Relaxed crystal structures

UZrC2 (R-3m), relaxed in PBEsol:
{"group": "R-3m", "cell": {"a": 3.351, "c": 16.918}, "sites": [["U", "3a", 0, 0, 0], ["Zr", "3b", 0, 0, 0.5], ["C", "6c", 0, 0, 0.2486]]}

UZrC2 (R-3m), no spin, relaxed in r2SCAN:
{"group": "R-3m", "cell": {"a": 3.392, "c": 16.991}, "sites": [["U", "3a", 0, 0, 0], ["Zr", "3b", 0, 0, 0.5], ["C", "6c", 0, 0, 0.2492]]}
